Relaxed crystal structures

LiMnF5 (Pmmn), relaxed in r2SCAN+rVV10:
{"group": "Pmmn", "origin": 2, "cell": {"a": 6.317, "b": 7.101, "c": 3.701}, "sites": [["Li", "2a", 0.25, 0.25, 0.1034], ["Mn", "2b", 0.25, 0.75, 0.253], ["F", "2b", 0.25, 0.75, 0.7541], ["F", "4e", 0.25, 0, 0.2553], ["F", "4f", 0.0322, 0.25, 0.746]]}

MnF3 (C2/c), relaxed in r2SCAN+rVV10:
{"group": "I2/a", "cell": {"a": 7.195, "b": 4.939, "c": 5.458, "beta": 94.14}, "sites": [["Mn", "4a", 0, 0, 0], ["F", "4e", 0.25, 0.1309, 0], ["F", "8f", 0.938, 0.2044, 0.6791]]}

LiMnF4 (C2/m), relaxed in r2SCAN+rVV10:
{"group": "C2/m", "cell": {"a": 6.517, "b": 6.234, "c": 3.128, "beta": 93.6}, "sites": [["Li", "2a", 0, 0, 0], ["Mn", "2d", 0, 0.5, 0.5], ["F", "4h", 0, 0.2079, 0.5], ["F", "4i", 0.3039, 0, 0.0347]]}

Li2MnF5 (P-1), relaxed in r2SCAN+rVV10:
{"group": "P-1", "cell": {"a": 5.596, "b": 4.992, "c": 7.277, "alpha": 87.81, "beta": 110.53, "gamma": 118.36}, "sites": [["Mn", "2i", 0.2473, 0.6386, 0.2255], ["Li", "1a", 0, 0, 0], ["Li", "1b", 0, 0, 0.5], ["Li", "2i", 0.7363, 0.3841, 0.3034], ["F", "2i", 0.1403, 0.4169, 0.9257], ["F", "2i", 0.172, 0.759, 0.4534], ["F", "2i", 0.608, 0.6628, 0.3315], ["F", "2i", 0.3872, 0.0224, 0.1528], ["F", "2i", 0.0543, 0.2322, 0.2569]]}

LiMnF4 (P2/c), relaxed in r2SCAN+rVV10:
{"group": "P2/c", "cell": {"a": 4.471, "b": 5.397, "c": 5.209, "beta": 93.88}, "sites": [["Mn", "2e", 0, 0.1582, 0.25], ["Li", "2f", 0.5, 0.6481, 0.25], ["F", "4g", 0.234, 0.903, 0.4039], ["F", "4g", 0.2545, 0.3857, 0.4037]]}

Li2MnF5 (P-1), relaxed in r2SCAN+rVV10:
{"group": "P-1", "cell": {"a": 7.613, "b": 4.841, "c": 5.551, "alpha": 87.27, "beta": 122.68, "gamma": 73.36}, "sites": [["Mn", "2i", 0.2037, 0.8865, 0.9688], ["Li", "2i", 0.4353, 0.7769, 0.5945], ["Li", "2i", 0.8075, 0.5897, 0.5021], ["F", "2i", 0.095, 0.1134, 0.2414], ["F", "2i", 0.2979, 0.6669, 0.7429], ["F", "2i", 0.484, 0.9075, 0.265], ["F", "2i", 0.2915, 0.5529, 0.2445], ["F", "2i", 0.1116, 0.2506, 0.7425]]}

Li2MnF5 (P-1), relaxed in r2SCAN+rVV10:
{"group": "P-1", "cell": {"a": 7.858, "b": 5.06, "c": 5.042, "alpha": 73.05, "beta": 99.75, "gamma": 71.67}, "sites": [["Mn", "2i", 0.7787, 0.0984, 0.9653], ["Li", "2i", 0.8885, 0.3247, 0.4345], ["Li", "2i", 0.3386, 0.1267, 0.5216], ["F", "2i", 0.0564, 0.0855, 0.2335], ["F", "2i", 0.5757, 0.0381, 0.7383], ["F", "2i", 0.6888, 0.2674, 0.2141], ["F", "2i", 0.8557, 0.7327, 0.2716], ["F", "2i", 0.7511, 0.4523, 0.6994]]}
